Relaxed structures: monolayer α-In2Se3 (octahedral In down) on AuAl2(111)

The learned potential PET-MAD placed the sheet on the contact. DFT then relaxed the sheet and the contact's outer planes.

The sheet on a slab of the contact (Al72Au36In26Se39), relaxed in r2SCAN+rVV10:
173
Lattice="-4.0278 13.9528 0 -10.0696 -10.4646 0 0 0 31.8927" pbc="T T F"
Al -6.713 -6.976 7.024
Al -9.734 -4.07 7.024
Al -5.706 -2.907 7.024
Al -1.678 -1.744 7.024
Al -8.727 0 7.024
Al -4.699 1.163 7.024
Al -0.671 2.326 7.024
Al -11.748 2.907 7.024
Al -7.72 4.07 7.024
Al -3.692 5.232 7.024
Al -6.713 8.139 7.024
Al -2.685 9.302 7.024
Au -9.063 -6.395 7.759
Au -5.035 -5.232 7.759
Au -8.056 -2.325 7.759
Au -4.028 -1.163 7.759
Au 0 0 7.759
Au -11.076 0.581 7.759
Au -7.049 1.744 7.759
Au -3.021 2.907 7.759
Au -10.07 4.651 7.759
Au -6.042 5.814 7.759
Au -2.014 6.976 7.759
Au -5.035 9.883 7.759
Al -8.391 -8.72 8.622
Al -7.384 -4.651 8.622
Al -3.357 -3.488 8.622
Al -10.405 -1.744 8.622
Al -6.377 -0.581 8.622
Al -2.35 0.581 8.622
Al -9.398 2.325 8.622
Al -5.37 3.488 8.622
Al -1.343 4.651 8.622
Al -8.391 6.395 8.622
Al -4.364 7.558 8.622
Al -3.357 11.627 8.622
Al -9.063 -6.395 10.345
Al -5.035 -5.232 10.345
Al -8.056 -2.325 10.345
Al -4.028 -1.163 10.345
Al 0 0 10.345
Al -11.076 0.581 10.345
Al -7.049 1.744 10.345
Al -3.021 2.907 10.345
Al -10.07 4.651 10.345
Al -6.042 5.814 10.345
Al -2.014 6.976 10.345
Al -5.035 9.883 10.345
Au -8.391 -8.72 11.27
Au -7.384 -4.651 11.27
Au -3.357 -3.488 11.27
Au -10.405 -1.744 11.27
Au -6.377 -0.581 11.27
Au -2.35 0.581 11.27
Au -9.398 2.325 11.27
Au -5.37 3.488 11.27
Au -1.343 4.651 11.27
Au -8.391 6.395 11.27
Au -4.364 7.558 11.27
Au -3.357 11.627 11.27
Al -6.713 -6.976 12.063
Al -9.734 -4.07 12.063
Al -5.706 -2.907 12.063
Al -1.678 -1.744 12.063
Al -8.727 0 12.063
Al -4.699 1.163 12.063
Al -0.671 2.326 12.063
Al -11.748 2.907 12.063
Al -7.72 4.07 12.063
Al -3.692 5.232 12.063
Al -6.713 8.139 12.063
Al -2.685 9.302 12.063
Al -10.426 -1.764 13.824
Al -13.405 1.151 13.824
Al -4.371 7.579 13.824
Al -8.41 -8.692 13.885
Al -7.349 -4.656 13.886
Al -6.369 -0.579 13.938
Al -2.361 0.584 13.939
Al -9.459 2.231 13.895
Al -5.371 3.473 13.939
Al -1.393 4.744 13.894
Al -8.414 6.362 13.885
Al -7.277 10.458 13.893
Au -9.693 -4.046 14.642
Au -5.6 -2.934 14.608
Au -0.706 2.427 14.607
Au -11.795 2.925 14.642
Au -7.796 3.985 14.608
Au -6.714 8.089 14.641
Au -2.688 9.298 14.601
Au -6.715 -6.98 14.66
Au -8.77 -0.095 14.732
Au -3.751 5.31 14.732
Au -5.608 12.217 14.732
Au -4.701 1.159 14.821
Al -10.053 -10.286 15.471
Al -9.055 -6.349 15.459
Al -12.015 -3.414 15.469
Al -7.909 -2.434 15.468
Al -11.182 0.599 15.469
Al -10.12 4.631 15.458
Al -6.207 5.738 15.461
Al -9.027 8.684 15.459
Al -5.004 9.779 15.47
Al -3.969 -1.24 15.564
Al -7.144 1.725 15.564
Al -2.987 2.991 15.563
In -9.314 -0.702 17.449
In -4.009 6.074 17.447
In -4.814 12.044 17.447
Se -11.237 -2.787 17.739
Se -12.12 0.951 17.74
Se -4.843 8.779 17.739
Se -7.148 -2.27 17.828
Se -0.512 0.75 17.832
Se -6.451 4.981 17.814
Se -8.841 -6.035 17.896
Se -3.462 -2.23 17.87
Se -8.244 1.772 17.872
Se -2.4 3.918 17.874
Se -10.506 4.649 17.895
Se -8.857 8.33 17.895
Se -4.701 1.148 18.195
In -8.681 -8.376 19.238
In -6.936 -4.585 19.231
In -8.555 5.954 19.23
In -10.779 -4.806 19.504
In -10.601 2.355 19.506
In -2.687 9.29 19.454
In -6.82 9.389 19.504
In -4.746 -0.991 19.784
In -2.822 2.174 19.781
In -6.528 2.255 19.788
Se -10.508 -0.125 20.712
Se -2.899 6.82 20.716
Se -4.72 10.709 20.714
Se -8.825 -3.398 20.794
Se -12.798 3.342 20.795
Se -10.741 6.965 20.804
Se -6.577 6.991 20.791
Se -10.668 -7.15 20.993
Se -4.877 -3.487 20.993
Se -2.478 -0.163 21.035
Se -6.945 -0.124 21.035
Se -8.625 3.621 20.993
Se -4.676 3.725 21.033
In -10.72 -0.028 23.237
In -2.709 6.946 23.241
In -4.704 10.476 23.238
In -8.746 -3.567 23.314
In -12.694 3.489 23.315
In -10.744 6.96 23.348
In -6.762 7.006 23.31
In -10.734 -7.025 23.542
In -4.735 -3.495 23.543
In -6.702 -0.019 23.548
In -2.692 -0.002 23.547
In -8.706 3.497 23.542
In -4.71 3.462 23.544
Se -10.773 -2.356 24.478
Se -12.728 1.128 24.477
Se -4.702 8.158 24.476
Se -8.689 -5.824 24.65
Se -8.745 8.085 24.648
Se -6.805 -2.375 24.692
Se -2.644 -2.379 24.655
Se -8.785 1.129 24.654
Se -0.6 1.086 24.692
Se -10.768 4.668 24.651
Se -6.699 4.73 24.69
Se -2.677 4.692 24.655
Se -4.702 1.148 24.785

The sheet on a slab of the contact (Al96Au48In26Se39), relaxed in r2SCAN+rVV10:
209
Lattice="-4.0278 13.9528 0 -10.0696 -10.4646 0 0 0 35.3877" pbc="T T F"
Al -8.391 -8.72 6.943
Al -7.384 -4.651 6.943
Al -3.357 -3.488 6.943
Al -10.405 -1.744 6.943
Al -6.377 -0.581 6.943
Al -2.35 0.581 6.943
Al -9.398 2.325 6.943
Al -5.37 3.488 6.943
Al -1.343 4.651 6.943
Al -8.391 6.395 6.943
Al -4.364 7.558 6.943
Al -3.357 11.627 6.943
Au -6.713 -6.976 7.704
Au -9.734 -4.07 7.704
Au -5.706 -2.907 7.704
Au -1.678 -1.744 7.704
Au -8.727 0 7.704
Au -4.699 1.163 7.704
Au -0.671 2.326 7.704
Au -11.748 2.907 7.704
Au -7.72 4.07 7.704
Au -3.692 5.232 7.704
Au -6.713 8.139 7.704
Au -2.685 9.302 7.704
Al -9.063 -6.395 8.623
Al -5.035 -5.232 8.623
Al -8.056 -2.325 8.623
Al -4.028 -1.163 8.623
Al 0 0 8.623
Al -11.076 0.581 8.623
Al -7.049 1.744 8.623
Al -3.021 2.907 8.623
Al -10.07 4.651 8.623
Al -6.042 5.814 8.623
Al -2.014 6.976 8.623
Al -5.035 9.883 8.623
Al -6.713 -6.976 10.305
Al -9.734 -4.07 10.305
Al -5.706 -2.907 10.305
Al -1.678 -1.744 10.305
Al -8.727 0 10.305
Al -4.699 1.163 10.305
Al -0.671 2.326 10.305
Al -11.748 2.907 10.305
Al -7.72 4.07 10.305
Al -3.692 5.232 10.305
Al -6.713 8.139 10.305
Al -2.685 9.302 10.305
Au -9.063 -6.395 11.248
Au -5.035 -5.232 11.248
Au -8.056 -2.325 11.248
Au -4.028 -1.163 11.248
Au 0 0 11.248
Au -11.076 0.581 11.248
Au -7.049 1.744 11.248
Au -3.021 2.907 11.248
Au -10.07 4.651 11.248
Au -6.042 5.814 11.248
Au -2.014 6.976 11.248
Au -5.035 9.883 11.248
Al -8.391 -8.72 12.111
Al -7.384 -4.651 12.111
Al -3.357 -3.488 12.111
Al -10.405 -1.744 12.111
Al -6.377 -0.581 12.111
Al -2.35 0.581 12.111
Al -9.398 2.325 12.111
Al -5.37 3.488 12.111
Al -1.343 4.651 12.111
Al -8.391 6.395 12.111
Al -4.364 7.558 12.111
Al -3.357 11.627 12.111
Al -9.063 -6.395 13.834
Al -5.035 -5.232 13.834
Al -8.056 -2.325 13.834
Al -4.028 -1.163 13.834
Al 0 0 13.834
Al -11.076 0.581 13.834
Al -7.049 1.744 13.834
Al -3.021 2.907 13.834
Al -10.07 4.651 13.834
Al -6.042 5.814 13.834
Al -2.014 6.976 13.834
Al -5.035 9.883 13.834
Au -8.391 -8.72 14.734
Au -7.384 -4.651 14.734
Au -3.357 -3.488 14.734
Au -10.405 -1.744 14.734
Au -6.377 -0.581 14.734
Au -2.35 0.581 14.734
Au -9.398 2.325 14.734
Au -5.37 3.488 14.734
Au -1.343 4.651 14.734
Au -8.391 6.395 14.734
Au -4.364 7.558 14.734
Au -3.357 11.627 14.734
Al -6.713 -6.976 15.572
Al -9.734 -4.07 15.572
Al -5.706 -2.907 15.572
Al -1.678 -1.744 15.572
Al -8.727 0 15.572
Al -4.699 1.163 15.572
Al -0.671 2.326 15.572
Al -11.748 2.907 15.572
Al -7.72 4.07 15.572
Al -3.692 5.232 15.572
Al -6.713 8.139 15.572
Al -2.685 9.302 15.572
Al -10.424 -1.765 17.292
Al -13.406 1.153 17.293
Al -4.371 7.575 17.292
Al -8.411 -8.689 17.353
Al -7.347 -4.657 17.353
Al -6.369 -0.588 17.412
Al -2.355 0.588 17.412
Al -9.465 2.228 17.368
Al -5.38 3.475 17.411
Al -1.391 4.747 17.367
Al -8.416 6.358 17.352
Al -7.275 10.451 17.367
Au -10.77 -8.03 18.105
Au -9.685 -4.045 18.143
Au -5.595 -2.945 18.105
Au -11.801 2.931 18.142
Au -7.809 3.983 18.105
Au -6.715 8.075 18.141
Au -2.688 9.297 18.095
Au -8.771 -0.102 18.246
Au -3.756 5.311 18.241
Au -10.743 6.972 18.157
Au -5.604 12.215 18.243
Au -4.701 1.158 18.296
Al -10.047 -10.263 19.02
Al -9.049 -6.35 19.003
Al -12.001 -3.401 19.005
Al -7.889 -2.457 19.024
Al -11.203 0.603 19.006
Al -10.125 4.635 19.002
Al -6.235 5.728 19.017
Al -9.028 8.677 19.002
Al -4.999 9.758 19.005
Al -3.977 -1.244 19.094
Al -7.142 1.731 19.095
Al -2.984 2.985 19.093
In -9.31 -0.684 20.973
In -3.991 6.069 20.969
In -4.83 12.037 20.97
Se -11.234 -2.776 21.283
Se -12.132 0.947 21.282
Se -4.834 8.779 21.28
Se -7.153 -2.252 21.388
Se -3.462 -2.229 21.425
Se -0.527 0.734 21.384
Se -8.242 1.777 21.428
Se -2.4 3.91 21.425
Se -10.496 4.648 21.449
Se -6.424 4.981 21.377
Se -8.863 8.34 21.448
Se -8.849 -6.046 21.45
Se -4.706 1.143 21.798
In -8.682 -8.394 22.78
In -6.95 -4.583 22.775
In -8.543 5.962 22.769
In -10.795 -4.813 23.034
In -10.59 2.343 23.034
In -2.684 9.289 22.985
In -6.817 9.402 23.032
In -4.718 -0.993 23.372
In -6.543 2.222 23.381
In -2.841 2.194 23.365
Se -10.495 -0.14 24.232
Se -2.916 6.813 24.235
Se -4.714 10.715 24.241
Se -8.84 -3.412 24.337
Se -12.785 3.33 24.334
Se -10.743 6.961 24.347
Se -6.579 7.004 24.33
Se -10.669 -7.151 24.539
Se -4.875 -3.495 24.541
Se -8.63 3.617 24.541
Se -6.939 -0.153 24.619
Se -2.463 -0.149 24.615
Se -4.699 3.728 24.614
In -10.718 -0.027 26.754
In -2.71 6.937 26.758
In -6.767 7.007 26.849
In -4.711 10.471 26.761
In -8.753 -3.576 26.857
In -12.692 3.483 26.854
In -10.747 6.956 26.887
In -10.737 -7.036 27.091
In -4.742 -3.497 27.093
In -6.704 -0.023 27.131
In -2.695 -0.007 27.126
In -8.704 3.495 27.092
In -4.714 3.458 27.126
Se -10.78 -2.355 28.001
Se -12.732 1.118 28.001
Se -4.698 8.151 28.001
Se -8.691 -5.833 28.192
Se -6.814 -2.392 28.247
Se -2.644 -2.395 28.202
Se -8.799 1.127 28.201
Se -0.589 1.081 28.244
Se -10.769 4.666 28.19
Se -6.709 4.738 28.243
Se -2.671 4.696 28.2
Se -8.751 8.081 28.188
Se -4.703 1.144 28.367
